Relaxed structures from a DFT study of a neutral P atom on C's site in H-covered diamond(001)-2×1

They can include metastable forms and reference structures, such as a clean host or a free molecule. Learned potentials proposed many of the starting structures, and made any amorphous part.

A slab (C223H32P, net moment 1 μB), relaxed in r2SCAN+rVV10 with the first 48 atoms held:
256
Lattice="10.0618 0 0 0 10.0618 0 0 0 25" pbc="T T F"
H 1.184 0 6
H 3.847 0 6
H 6.215 0 6
H 8.878 0 6
H 1.184 2.515 6
H 3.847 2.515 6
H 6.215 2.515 6
H 8.878 2.515 6
H 1.184 5.031 6
H 3.847 5.031 6
H 6.215 5.031 6
H 8.878 5.031 6
H 1.184 7.546 6
H 3.847 7.546 6
H 6.215 7.546 6
H 8.878 7.546 6
C 0.8 0 7.01
C 4.231 0 7.01
C 5.831 0 7.01
C 9.262 0 7.01
C 0.8 2.515 7.01
C 4.231 2.515 7.01
C 5.831 2.515 7.01
C 9.262 2.515 7.01
C 0.8 5.031 7.01
C 4.231 5.031 7.01
C 5.831 5.031 7.01
C 9.262 5.031 7.01
C 0.8 7.546 7.01
C 4.231 7.546 7.01
C 5.831 7.546 7.01
C 9.262 7.546 7.01
C 1.258 1.258 7.785
C 3.773 1.258 7.785
C 6.289 1.258 7.785
C 8.804 1.258 7.785
C 1.258 3.773 7.785
C 3.773 3.773 7.785
C 6.289 3.773 7.785
C 8.804 3.773 7.785
C 1.258 6.289 7.785
C 3.773 6.289 7.785
C 6.289 6.289 7.785
C 8.804 6.289 7.785
C 1.258 8.804 7.785
C 3.773 8.804 7.785
C 6.289 8.804 7.785
C 8.804 8.804 7.785
C 2.516 1.258 8.623
C 7.546 1.258 8.623
C 2.516 3.773 8.623
C 7.546 3.773 8.623
C 2.516 6.289 8.623
C 7.546 6.289 8.623
C 2.516 8.804 8.624
C 7.546 8.804 8.624
C 0 1.258 8.781
C 5.031 1.258 8.781
C 0 3.773 8.781
C 5.031 3.773 8.781
C 0 6.289 8.782
C 5.031 6.289 8.782
C 0 8.804 8.782
C 5.031 8.804 8.782
C 2.516 0 9.546
C 7.546 0 9.546
C 2.516 2.516 9.546
C 7.546 2.516 9.546
C 2.516 5.031 9.546
C 7.546 5.031 9.546
C 2.516 7.546 9.546
C 7.546 7.546 9.546
C 0 0 9.633
C 5.031 0 9.633
C 0 2.516 9.633
C 5.031 2.516 9.633
C 0 5.031 9.633
C 5.031 5.031 9.633
C 0 7.546 9.633
C 5.031 7.546 9.633
C 1.27 0 10.481
C 3.762 0 10.481
C 6.3 0 10.481
C 8.792 0.001 10.48
C 1.269 2.516 10.481
C 3.762 2.516 10.481
C 6.3 2.516 10.481
C 8.792 2.516 10.481
C 1.269 5.03 10.481
C 3.762 5.03 10.481
C 6.3 5.03 10.481
C 8.792 5.03 10.481
C 1.27 7.546 10.481
C 3.762 7.546 10.481
C 6.3 7.546 10.481
C 8.792 7.546 10.481
C 1.271 1.259 11.37
C 3.761 1.259 11.37
C 6.301 1.259 11.37
C 8.791 1.259 11.37
C 1.271 3.773 11.37
C 3.761 3.773 11.371
C 6.301 3.773 11.371
C 8.791 3.773 11.37
C 1.271 6.288 11.37
C 3.761 6.288 11.37
C 6.301 6.288 11.37
C 8.791 6.287 11.37
C 1.271 8.804 11.369
C 3.761 8.804 11.369
C 6.301 8.804 11.369
C 8.791 8.804 11.369
C 0 1.259 12.257
C 2.516 1.259 12.262
C 5.031 1.259 12.258
C 7.546 1.259 12.262
C 0 3.773 12.257
C 2.516 3.773 12.263
C 5.031 3.773 12.26
C 7.546 3.773 12.263
C 0 6.288 12.256
C 2.516 6.287 12.262
C 5.031 6.287 12.258
C 7.546 6.287 12.262
C 0 8.804 12.255
C 2.517 8.804 12.261
C 5.031 8.804 12.257
C 7.546 8.804 12.261
C 0 0.001 13.149
C 2.516 0.002 13.145
C 7.546 0.002 13.145
C 2.516 2.516 13.148
C 7.545 2.517 13.148
C 2.516 5.029 13.148
C 7.545 5.029 13.148
C 0 7.547 13.148
C 2.516 7.545 13.144
C 7.547 7.545 13.143
C 5.031 0.002 13.152
C 0 2.516 13.152
C 5.03 2.517 13.156
C 0 5.03 13.152
C 5.03 5.029 13.156
C 5.032 7.545 13.15
C 1.271 0 14.035
C 3.76 0.002 14.038
C 6.303 0.003 14.038
C 8.79 0 14.036
C 1.273 2.516 14.04
C 3.759 2.517 14.045
C 6.301 2.517 14.045
C 8.789 2.516 14.039
C 1.273 5.03 14.039
C 3.759 5.029 14.044
C 6.301 5.028 14.044
C 8.789 5.03 14.038
C 1.271 7.547 14.033
C 3.761 7.545 14.036
C 6.304 7.545 14.035
C 8.79 7.546 14.035
C 1.27 1.256 14.925
C 3.76 1.261 14.933
C 6.302 1.262 14.933
C 8.791 1.257 14.925
C 1.272 3.773 14.932
C 3.758 3.772 14.941
C 6.298 3.772 14.941
C 8.789 3.773 14.928
C 1.27 6.292 14.922
C 3.761 6.287 14.929
C 6.303 6.286 14.929
C 8.791 6.29 14.924
C 1.271 8.804 14.921
C 3.761 8.804 14.921
C 6.307 8.804 14.919
C 8.792 8.804 14.923
C 5.039 8.803 15.75
C -0.001 1.257 15.763
C 5.031 1.263 15.778
C 5.022 3.772 15.793
C 10.061 3.773 15.766
C 0 6.29 15.762
C 5.034 6.286 15.77
C 0.001 8.804 15.761
C 2.512 1.253 15.87
C 7.549 1.256 15.871
C 2.518 3.773 15.885
C 7.545 3.773 15.877
C 2.51 6.296 15.864
C 7.55 6.29 15.869
C 2.512 8.804 15.863
C 7.55 8.804 15.867
C 10.059 2.514 16.615
C 5.026 5.02 16.649
C 10.061 5.033 16.614
C 0.001 7.547 16.613
C 5.038 7.552 16.603
C 0.001 10.061 16.614
C 5.038 10.053 16.603
C 5.025 2.526 16.662
C 2.505 2.501 16.807
C 7.55 2.508 16.8
C 2.507 5.048 16.797
C 7.551 5.039 16.796
C 7.55 7.548 16.794
C 2.515 7.553 16.789
C 2.516 10.054 16.79
C 7.55 10.059 16.794
C 3.827 2.439 17.648
C 1.162 2.512 17.605
C 6.214 2.51 17.63
C 8.894 2.513 17.608
C 1.165 5.035 17.604
C 6.215 5.037 17.623
C 8.895 5.034 17.606
C 3.832 5.115 17.601
C 1.17 7.548 17.605
C 8.895 7.547 17.604
C 3.869 7.569 17.586
C 6.205 7.551 17.598
C 3.87 10.032 17.582
C 1.17 10.06 17.606
C 6.205 10.054 17.598
C 8.895 10.06 17.605
C 4.212 1.179 18.405
C 5.844 1.233 18.421
C 0.811 1.256 18.417
C 9.25 1.255 18.417
C 0.812 3.774 18.413
C 9.254 3.774 18.415
C 0.812 6.29 18.416
C 4.21 6.347 18.399
C 5.844 6.307 18.416
C 9.251 6.291 18.416
C 0.813 8.804 18.416
C 4.222 8.801 18.397
C 5.846 8.802 18.408
C 9.251 8.804 18.415
C 6.013 3.783 18.479
P 4.159 3.753 18.881
H 3.788 1.131 19.41
H 6.255 1.217 19.435
H 1.243 1.259 19.423
H 8.819 1.253 19.424
H 1.243 3.776 19.419
H 6.611 3.782 19.394
H 8.837 3.774 19.426
H 1.244 6.287 19.422
H 6.259 6.321 19.429
H 8.82 6.292 19.423
H 3.777 6.362 19.403
H 1.242 8.803 19.423
H 3.782 8.803 19.399
H 6.271 8.802 19.416
H 8.821 8.803 19.422
H 4.334 2.869 20.11

A slab (C223H32P, net moment 1 μB), relaxed in r2SCAN+rVV10 with the first 48 atoms held:
256
Lattice="10.0618 0 0 0 10.0618 0 0 0 25" pbc="T T F"
H 1.184 0 6
H 3.847 0 6
H 6.215 0 6
H 8.878 0 6
H 1.184 2.515 6
H 3.847 2.515 6
H 6.215 2.515 6
H 8.878 2.515 6
H 1.184 5.031 6
H 3.847 5.031 6
H 6.215 5.031 6
H 8.878 5.031 6
H 1.184 7.546 6
H 3.847 7.546 6
H 6.215 7.546 6
H 8.878 7.546 6
C 0.8 0 7.01
C 4.231 0 7.01
C 5.831 0 7.01
C 9.262 0 7.01
C 0.8 2.515 7.01
C 4.231 2.515 7.01
C 5.831 2.515 7.01
C 9.262 2.515 7.01
C 0.8 5.031 7.01
C 4.231 5.031 7.01
C 5.831 5.031 7.01
C 9.262 5.031 7.01
C 0.8 7.546 7.01
C 4.231 7.546 7.01
C 5.831 7.546 7.01
C 9.262 7.546 7.01
C 1.258 1.258 7.785
C 3.773 1.258 7.785
C 6.289 1.258 7.785
C 8.804 1.258 7.785
C 1.258 3.773 7.785
C 3.773 3.773 7.785
C 6.289 3.773 7.785
C 8.804 3.773 7.785
C 1.258 6.289 7.785
C 3.773 6.289 7.785
C 6.289 6.289 7.785
C 8.804 6.289 7.785
C 1.258 8.804 7.785
C 3.773 8.804 7.785
C 6.289 8.804 7.785
C 8.804 8.804 7.785
C 2.516 1.258 8.624
C 7.546 1.258 8.623
C 2.516 3.773 8.624
C 7.546 3.773 8.623
C 2.516 6.289 8.624
C 7.546 6.289 8.623
C 2.516 8.804 8.624
C 7.546 8.804 8.623
C 0 1.258 8.781
C 5.031 1.258 8.782
C 0 3.773 8.781
C 5.031 3.773 8.782
C 0 6.289 8.782
C 5.031 6.289 8.782
C 0 8.804 8.782
C 5.031 8.804 8.782
C 2.516 0 9.547
C 7.546 0 9.546
C 2.516 2.515 9.547
C 7.546 2.515 9.546
C 2.516 5.031 9.547
C 7.546 5.031 9.546
C 2.516 7.546 9.546
C 7.546 7.546 9.546
C 0.001 0 9.633
C 5.03 0 9.633
C 0 2.515 9.633
C 5.03 2.515 9.633
C 0.001 5.031 9.633
C 5.03 5.031 9.633
C 0.001 7.546 9.633
C 5.03 7.546 9.633
C 1.271 0 10.481
C 3.762 0 10.482
C 6.299 0 10.481
C 8.793 0 10.48
C 1.27 2.515 10.481
C 3.762 2.515 10.482
C 6.299 2.515 10.481
C 8.792 2.515 10.48
C 1.271 5.031 10.481
C 3.762 5.031 10.482
C 6.299 5.031 10.481
C 8.793 5.031 10.48
C 1.271 7.546 10.481
C 3.762 7.546 10.481
C 6.299 7.546 10.48
C 8.792 7.546 10.479
C 1.272 1.258 11.37
C 3.76 1.258 11.372
C 6.3 1.258 11.37
C 8.791 1.258 11.369
C 1.272 3.773 11.37
C 3.76 3.773 11.372
C 6.3 3.773 11.37
C 8.791 3.773 11.369
C 1.273 6.288 11.37
C 3.761 6.288 11.371
C 6.3 6.288 11.369
C 8.791 6.289 11.368
C 1.273 8.804 11.37
C 3.761 8.805 11.371
C 6.3 8.804 11.369
C 8.791 8.804 11.368
C 0 1.258 12.255
C 2.516 1.258 12.265
C 5.029 1.259 12.261
C 7.544 1.258 12.261
C 0 3.773 12.255
C 2.516 3.772 12.265
C 5.029 3.772 12.261
C 7.544 3.773 12.261
C 0.002 6.289 12.254
C 2.518 6.288 12.264
C 5.03 6.288 12.259
C 7.545 6.288 12.259
C 0.002 8.803 12.254
C 2.518 8.805 12.264
C 5.03 8.805 12.259
C 7.545 8.804 12.259
C 2.517 0.002 13.149
C 7.544 0 13.142
C 7.542 2.515 13.146
C 10.06 2.515 13.149
C 0 5.033 13.147
C 2.517 5.029 13.149
C 7.544 5.03 13.142
C 0.005 7.546 13.149
C 2.52 7.546 13.149
C 7.548 7.546 13.141
C 0 10.06 13.147
C 5.03 0.002 13.156
C 2.516 2.515 13.151
C 5.028 2.515 13.159
C 5.03 5.029 13.156
C 5.032 7.546 13.153
C 3.76 0.004 14.048
C 6.301 0.002 14.039
C 1.27 2.515 14.038
C 6.297 2.515 14.045
C 8.787 2.515 14.032
C 1.27 5.033 14.035
C 3.76 5.027 14.048
C 6.301 5.028 14.039
C 8.789 5.033 14.03
C 1.28 7.546 14.042
C 3.763 7.546 14.045
C 6.305 7.546 14.034
C 8.796 7.546 14.029
C 1.27 10.059 14.035
C 8.789 10.06 14.03
C 3.758 2.515 14.052
C 1.261 1.25 14.921
C 3.757 1.263 14.948
C 6.295 1.259 14.936
C 8.783 1.254 14.916
C 1.261 3.781 14.921
C 3.757 3.768 14.948
C 6.295 3.772 14.936
C 8.783 3.777 14.916
C 1.279 6.287 14.931
C 3.766 6.285 14.935
C 6.309 6.287 14.921
C 8.798 6.291 14.916
C 1.279 8.806 14.931
C 3.766 8.808 14.935
C 6.309 8.806 14.921
C 8.798 8.802 14.916
C 5.026 1.265 15.8
C 10.046 1.254 15.754
C 5.026 3.766 15.8
C 10.046 3.777 15.754
C 0.006 6.29 15.761
C 5.043 6.285 15.765
C 0.006 8.803 15.761
C 5.043 8.808 15.765
C 2.498 1.253 15.874
C 7.544 1.255 15.864
C 2.498 3.778 15.874
C 7.544 3.775 15.864
C 2.527 6.285 15.886
C 7.56 6.292 15.855
C 2.527 8.808 15.886
C 7.56 8.801 15.855
C 5.052 -0.001 16.635
C 10.008 2.515 16.597
C 0.001 5.033 16.61
C 5.052 5.032 16.635
C 0.009 7.546 16.613
C 5.051 7.546 16.602
C 0.001 10.06 16.61
C 5.039 2.515 16.677
C 2.524 0.006 16.827
C 2.377 2.515 16.75
C 7.537 2.515 16.792
C 2.524 5.025 16.827
C 7.563 5.044 16.777
C 2.528 7.546 16.805
C 7.563 7.546 16.78
C 7.563 10.049 16.777
C 1.163 0.004 17.613
C 1.08 2.515 17.562
C 6.218 2.515 17.624
C 8.859 2.515 17.594
C 1.163 5.027 17.613
C 6.249 5.05 17.594
C 8.893 5.037 17.594
C 1.175 7.546 17.612
C 3.891 7.546 17.592
C 6.229 7.546 17.587
C 8.901 7.546 17.598
C 6.249 10.043 17.594
C 8.893 10.056 17.594
C 3.915 5.068 17.656
C 3.915 10.025 17.656
P 3.647 2.515 18.048
C 5.964 1.214 18.444
C 0.777 1.267 18.401
C 9.226 1.254 18.403
C 0.777 3.764 18.401
C 5.964 3.817 18.444
C 9.226 3.777 18.403
C 0.809 6.286 18.42
C 4.254 6.333 18.41
C 5.885 6.308 18.404
C 9.249 6.29 18.41
C 0.809 8.806 18.42
C 4.254 8.76 18.41
C 5.885 8.785 18.404
C 9.249 8.803 18.41
C 4.407 1.056 18.661
C 4.407 3.975 18.661
H 6.499 1.207 19.399
H 8.8 1.248 19.411
H 1.224 1.313 19.397
H 1.224 3.718 19.397
H 6.499 3.824 19.399
H 8.8 3.783 19.411
H 1.234 6.283 19.43
H 6.318 6.316 19.41
H 8.813 6.29 19.414
H 3.828 6.354 19.418
H 3.828 8.738 19.418
H 1.234 8.81 19.43
H 6.318 8.777 19.41
H 8.813 8.803 19.414
H 4.119 0.83 19.687
H 4.119 4.201 19.687

A slab (C223H32P, net moment 1 μB), relaxed in r2SCAN+rVV10 with the first 48 atoms held:
256
Lattice="10.0618 0 0 0 10.0618 0 0 0 25" pbc="T T F"
H 1.184 0 6
H 3.847 0 6
H 6.215 0 6
H 8.878 0 6
H 1.184 2.515 6
H 3.847 2.515 6
H 6.215 2.515 6
H 8.878 2.515 6
H 1.184 5.031 6
H 3.847 5.031 6
H 6.215 5.031 6
H 8.878 5.031 6
H 1.184 7.546 6
H 3.847 7.546 6
H 6.215 7.546 6
H 8.878 7.546 6
C 0.8 0 7.01
C 4.231 0 7.01
C 5.831 0 7.01
C 9.262 0 7.01
C 0.8 2.515 7.01
C 4.231 2.515 7.01
C 5.831 2.515 7.01
C 9.262 2.515 7.01
C 0.8 5.031 7.01
C 4.231 5.031 7.01
C 5.831 5.031 7.01
C 9.262 5.031 7.01
C 0.8 7.546 7.01
C 4.231 7.546 7.01
C 5.831 7.546 7.01
C 9.262 7.546 7.01
C 1.258 1.258 7.785
C 3.773 1.258 7.785
C 6.289 1.258 7.785
C 8.804 1.258 7.785
C 1.258 3.773 7.785
C 3.773 3.773 7.785
C 6.289 3.773 7.785
C 8.804 3.773 7.785
C 1.258 6.289 7.785
C 3.773 6.289 7.785
C 6.289 6.289 7.785
C 8.804 6.289 7.785
C 1.258 8.804 7.785
C 3.773 8.804 7.785
C 6.289 8.804 7.785
C 8.804 8.804 7.785
C 2.515 1.258 8.623
C 7.546 1.258 8.623
C 2.515 3.773 8.623
C 7.546 3.773 8.623
C 2.515 6.289 8.623
C 7.546 6.289 8.623
C 2.515 8.804 8.623
C 7.546 8.804 8.623
C 0 1.258 8.782
C 5.031 1.258 8.782
C 0 3.773 8.782
C 5.031 3.773 8.782
C 0 6.289 8.782
C 5.031 6.289 8.782
C 0 8.804 8.782
C 5.031 8.804 8.782
C 2.515 0 9.546
C 7.546 0 9.546
C 2.515 2.515 9.546
C 7.546 2.515 9.546
C 2.515 5.031 9.546
C 7.546 5.031 9.546
C 2.515 7.546 9.546
C 7.546 7.546 9.545
C 0 0 9.634
C 5.031 0 9.633
C 0 2.515 9.634
C 5.031 2.515 9.634
C 0 5.031 9.633
C 5.031 5.031 9.634
C 0 7.546 9.633
C 5.031 7.546 9.633
C 1.269 0 10.481
C 3.761 0 10.481
C 6.3 0 10.481
C 8.793 0 10.481
C 1.269 2.515 10.481
C 3.761 2.515 10.481
C 6.3 2.515 10.481
C 8.793 2.515 10.481
C 1.269 5.031 10.481
C 3.761 5.031 10.481
C 6.3 5.031 10.481
C 8.793 5.031 10.481
C 1.269 7.546 10.48
C 3.761 7.546 10.48
C 6.301 7.546 10.48
C 8.792 7.546 10.48
C 1.271 1.258 11.371
C 3.76 1.258 11.371
C 6.302 1.258 11.371
C 8.791 1.258 11.371
C 1.271 3.773 11.371
C 3.76 3.773 11.371
C 6.302 3.773 11.371
C 8.791 3.773 11.371
C 1.271 6.289 11.37
C 3.76 6.289 11.37
C 6.302 6.289 11.369
C 8.791 6.289 11.369
C 1.271 8.803 11.37
C 3.76 8.803 11.37
C 6.302 8.803 11.369
C 8.791 8.803 11.369
C 0 1.257 12.258
C 2.515 1.257 12.264
C 5.031 1.257 12.258
C 7.546 1.258 12.263
C 0 3.774 12.258
C 2.515 3.774 12.264
C 5.031 3.774 12.258
C 7.546 3.773 12.263
C 2.515 6.29 12.263
C 5.032 6.291 12.256
C 7.546 6.289 12.262
C 10.061 6.291 12.255
C 2.515 8.803 12.263
C 5.032 8.802 12.255
C 7.546 8.804 12.262
C 10.061 8.802 12.256
C 7.546 0 13.147
C 2.515 2.515 13.149
C 7.546 2.515 13.148
C 2.515 5.033 13.147
C 5.034 5.035 13.149
C 7.546 5.031 13.147
C 10.059 5.035 13.149
C 7.546 7.546 13.146
C 2.515 10.06 13.147
C 5.034 10.057 13.149
C 10.059 10.057 13.149
C -0.001 2.515 13.154
C 5.032 2.515 13.154
C 0 7.546 13.153
C 2.515 7.546 13.151
C 5.031 7.546 13.153
C 1.272 2.515 14.042
C 3.759 2.515 14.042
C 6.302 2.515 14.042
C 8.791 2.515 14.042
C 1.264 5.041 14.034
C 3.767 5.041 14.034
C 6.302 5.033 14.039
C 8.791 5.033 14.039
C 1.272 7.546 14.045
C 3.759 7.546 14.045
C 6.302 7.546 14.037
C 8.791 7.546 14.037
C 1.264 10.052 14.034
C 3.767 10.052 14.034
C 6.302 10.06 14.039
C 8.791 10.06 14.039
C 1.256 1.24 14.92
C 3.775 1.24 14.92
C 6.303 1.257 14.93
C 8.789 1.257 14.93
C 1.256 3.791 14.92
C 3.775 3.791 14.92
C 6.303 3.774 14.93
C 8.789 3.774 14.93
C 1.269 6.292 14.937
C 3.762 6.292 14.937
C 6.302 6.29 14.927
C 8.79 6.29 14.927
C 1.269 8.801 14.937
C 3.762 8.801 14.937
C 6.302 8.802 14.927
C 8.791 8.802 14.927
C 2.515 1.156 15.827
C 5.037 1.253 15.782
C 10.055 1.253 15.782
C 5.037 3.778 15.782
C 10.055 3.778 15.782
C 2.515 3.875 15.827
C 5.034 6.29 15.772
C 10.058 6.29 15.772
C 5.034 8.802 15.772
C 10.058 8.803 15.772
C 7.546 1.254 15.869
C 7.546 3.777 15.869
C 2.515 6.305 15.895
C 7.546 6.293 15.865
C 2.515 8.788 15.895
C 7.546 8.8 15.865
C 5.068 2.515 16.646
C 10.025 2.515 16.646
C 5.042 5.035 16.63
C 10.051 5.035 16.63
C 5.036 7.546 16.623
C 10.057 7.546 16.623
C 5.042 10.058 16.63
C 10.051 10.058 16.63
C 7.546 2.515 16.79
C 7.546 5.043 16.788
C 2.515 5.065 16.831
C 2.515 7.546 16.821
C 7.546 7.546 16.793
C 2.515 10.028 16.831
C 7.546 10.05 16.788
P 2.515 2.516 16.902
C 6.246 2.515 17.619
C 8.846 2.515 17.619
C 1.138 5.036 17.642
C 3.893 5.036 17.642
C 6.223 5.043 17.605
C 8.87 5.043 17.605
C 1.156 7.546 17.623
C 3.875 7.546 17.623
C 6.209 7.546 17.606
C 8.884 7.546 17.606
C 1.138 10.056 17.642
C 3.893 10.056 17.642
C 6.223 10.05 17.605
C 8.87 10.05 17.605
C 1.023 2.515 17.763
C 4.007 2.515 17.763
C 5.922 1.239 18.435
C 9.171 1.239 18.435
C 5.922 3.792 18.435
C 9.171 3.792 18.435
C 0.787 6.297 18.439
C 4.244 6.297 18.439
C 5.865 6.296 18.423
C 9.227 6.296 18.423
C 0.787 8.796 18.439
C 4.244 8.796 18.439
C 5.865 8.797 18.423
C 9.228 8.797 18.423
C 0.709 1.228 18.502
C 4.321 1.228 18.502
C 0.709 3.803 18.502
C 4.322 3.803 18.502
H 6.382 1.231 19.426
H 8.71 1.231 19.426
H 6.383 3.8 19.426
H 8.71 3.8 19.426
H 1.206 6.299 19.45
H 3.825 6.299 19.45
H 6.299 6.297 19.427
H 8.793 6.297 19.427
H 1.206 8.794 19.45
H 3.825 8.794 19.45
H 6.299 8.796 19.427
H 8.793 8.796 19.427
H 1.114 1.211 19.518
H 3.917 1.211 19.519
H 1.114 3.82 19.518
H 3.917 3.82 19.518

A slab (C223H32P, net moment 1 μB), relaxed in r2SCAN+rVV10 with the first 48 atoms held:
256
Lattice="10.0618 0 0 0 10.0618 0 0 0 25" pbc="T T F"
H 1.184 0 6
H 3.847 0 6
H 6.215 0 6
H 8.878 0 6
H 1.184 2.515 6
H 3.847 2.515 6
H 6.215 2.515 6
H 8.878 2.515 6
H 1.184 5.031 6
H 3.847 5.031 6
H 6.215 5.031 6
H 8.878 5.031 6
H 1.184 7.546 6
H 3.847 7.546 6
H 6.215 7.546 6
H 8.878 7.546 6
C 0.8 0 7.01
C 4.231 0 7.01
C 5.831 0 7.01
C 9.262 0 7.01
C 0.8 2.515 7.01
C 4.231 2.515 7.01
C 5.831 2.515 7.01
C 9.262 2.515 7.01
C 0.8 5.031 7.01
C 4.231 5.031 7.01
C 5.831 5.031 7.01
C 9.262 5.031 7.01
C 0.8 7.546 7.01
C 4.231 7.546 7.01
C 5.831 7.546 7.01
C 9.262 7.546 7.01
C 1.258 1.258 7.785
C 3.773 1.258 7.785
C 6.289 1.258 7.785
C 8.804 1.258 7.785
C 1.258 3.773 7.785
C 3.773 3.773 7.785
C 6.289 3.773 7.785
C 8.804 3.773 7.785
C 1.258 6.289 7.785
C 3.773 6.289 7.785
C 6.289 6.289 7.785
C 8.804 6.289 7.785
C 1.258 8.804 7.785
C 3.773 8.804 7.785
C 6.289 8.804 7.785
C 8.804 8.804 7.785
C 2.515 1.258 8.623
C 7.546 1.258 8.623
C 2.515 3.773 8.623
C 7.546 3.773 8.623
C 2.515 6.289 8.623
C 7.546 6.289 8.623
C 2.515 8.804 8.623
C 7.546 8.804 8.623
C 0 1.258 8.782
C 5.031 1.258 8.782
C 0 3.773 8.782
C 5.031 3.773 8.782
C 0 6.288 8.781
C 5.031 6.289 8.782
C 0 8.804 8.781
C 5.031 8.804 8.781
C 2.515 0 9.546
C 7.547 0 9.546
C 2.515 2.515 9.547
C 7.547 2.515 9.547
C 2.515 5.031 9.547
C 7.547 5.031 9.546
C 2.515 7.546 9.546
C 7.547 7.546 9.546
C 0 0 9.633
C 5.031 0 9.633
C 0 2.516 9.634
C 5.031 2.515 9.634
C 0 5.031 9.633
C 5.031 5.031 9.633
C 0 7.546 9.632
C 5.031 7.546 9.633
C 1.269 0 10.481
C 3.761 0 10.481
C 6.3 0 10.481
C 8.793 0 10.481
C 1.269 2.515 10.482
C 3.761 2.515 10.481
C 6.3 2.515 10.481
C 8.793 2.516 10.482
C 1.269 5.031 10.481
C 3.761 5.031 10.481
C 6.3 5.031 10.481
C 8.793 5.031 10.481
C 1.268 7.546 10.48
C 3.761 7.546 10.48
C 6.3 7.546 10.48
C 8.794 7.546 10.479
C 1.27 1.258 11.371
C 3.76 1.258 11.371
C 6.302 1.258 11.371
C 8.792 1.258 11.371
C 1.27 3.773 11.371
C 3.76 3.773 11.371
C 6.302 3.773 11.371
C 8.792 3.773 11.371
C 1.269 6.29 11.369
C 3.759 6.289 11.369
C 6.302 6.29 11.369
C 8.793 6.29 11.369
C 1.269 8.803 11.369
C 3.759 8.803 11.369
C 6.302 8.803 11.369
C 8.793 8.803 11.369
C 0 1.258 12.261
C 2.514 1.257 12.263
C 5.031 1.257 12.258
C 7.547 1.257 12.263
C 0 3.773 12.261
C 2.514 3.774 12.263
C 5.031 3.774 12.258
C 7.547 3.774 12.263
C 0 6.289 12.259
C 2.512 6.291 12.26
C 5.031 6.29 12.256
C 7.549 6.291 12.26
C 0 8.803 12.259
C 2.512 8.802 12.26
C 5.031 8.802 12.256
C 7.549 8.802 12.26
C 2.513 2.516 13.148
C 7.548 2.515 13.148
C 2.51 5.036 13.142
C 7.552 5.036 13.142
C 2.513 7.546 13.146
C 7.549 7.546 13.146
C 2.51 10.056 13.142
C 7.552 10.057 13.142
C 0 0 13.156
C 0 2.516 13.157
C 5.031 2.516 13.154
C 0 5.031 13.156
C 5.031 5.034 13.15
C 0 7.546 13.155
C 5.031 7.546 13.154
C 5.031 10.059 13.15
C 1.273 2.516 14.046
C 3.758 2.516 14.04
C 6.304 2.515 14.04
C 8.789 2.516 14.046
C 1.271 5.033 14.043
C 3.748 5.043 14.03
C 6.314 5.043 14.03
C 8.79 5.033 14.043
C 1.272 7.546 14.042
C 3.756 7.546 14.04
C 6.306 7.546 14.04
C 8.79 7.546 14.042
C 3.748 10.05 14.03
C 6.314 10.05 14.03
C 1.271 10.06 14.043
C 8.79 10.06 14.043
C 3.74 1.238 14.916
C 6.321 1.238 14.916
C 1.269 1.256 14.935
C 8.792 1.256 14.935
C 1.269 3.775 14.935
C 3.741 3.794 14.916
C 6.321 3.794 14.916
C 8.792 3.775 14.935
C 1.27 6.29 14.933
C 3.755 6.294 14.932
C 6.306 6.294 14.932
C 8.791 6.29 14.933
C 1.27 8.803 14.933
C 3.755 8.799 14.932
C 6.306 8.799 14.932
C 8.791 8.803 14.933
C 5.031 1.14 15.713
C 5.031 3.891 15.713
C 0 1.255 15.772
C 0 3.776 15.772
C 0 6.29 15.772
C 5.031 6.308 15.772
C 0 8.803 15.772
C 5.031 8.785 15.772
C 2.509 1.251 15.892
C 7.553 1.251 15.892
C 2.509 3.78 15.892
C 7.553 3.78 15.892
C 2.513 6.292 15.881
C 7.548 6.292 15.881
C 2.513 8.801 15.881
C 7.548 8.801 15.881
C 0 2.515 16.62
C 0 5.033 16.624
C 5.031 5.076 16.634
C 0 7.546 16.625
C 5.031 7.546 16.621
C 5.031 10.017 16.634
C 0 10.059 16.624
P 5.031 2.516 16.693
C 2.47 2.516 16.837
C 7.592 2.516 16.837
C 2.511 5.038 16.815
C 7.551 5.038 16.815
C 2.513 7.546 16.809
C 7.549 7.546 16.809
C 2.511 10.055 16.815
C 7.551 10.055 16.815
C 1.143 2.515 17.613
C 8.918 2.516 17.613
C 1.164 5.034 17.62
C 3.859 5.048 17.631
C 6.203 5.048 17.631
C 8.898 5.034 17.62
C 1.166 7.546 17.618
C 3.863 7.546 17.614
C 6.199 7.546 17.614
C 8.896 7.546 17.618
C 3.859 10.045 17.631
C 6.203 10.045 17.631
C 1.164 10.059 17.62
C 8.897 10.059 17.619
C 3.727 2.516 17.792
C 6.335 2.515 17.792
C 0.807 1.256 18.429
C 9.255 1.256 18.429
C 0.807 3.775 18.429
C 9.255 3.775 18.429
C 0.81 6.29 18.431
C 4.218 6.303 18.434
C 5.843 6.304 18.434
C 9.252 6.29 18.431
C 0.81 8.803 18.431
C 4.219 8.79 18.434
C 5.843 8.789 18.434
C 9.251 8.803 18.431
C 4.199 1.214 18.506
C 5.863 1.214 18.506
C 4.199 3.817 18.506
C 5.863 3.817 18.506
H 1.237 1.265 19.436
H 8.824 1.265 19.436
H 1.237 3.766 19.436
H 8.825 3.766 19.436
H 1.237 6.29 19.439
H 3.792 6.31 19.442
H 6.269 6.31 19.442
H 8.825 6.29 19.439
H 1.237 8.803 19.439
H 3.792 8.784 19.441
H 6.269 8.783 19.442
H 8.825 8.803 19.439
H 3.815 1.137 19.528
H 6.247 1.138 19.528
H 3.815 3.894 19.528
H 6.247 3.893 19.528
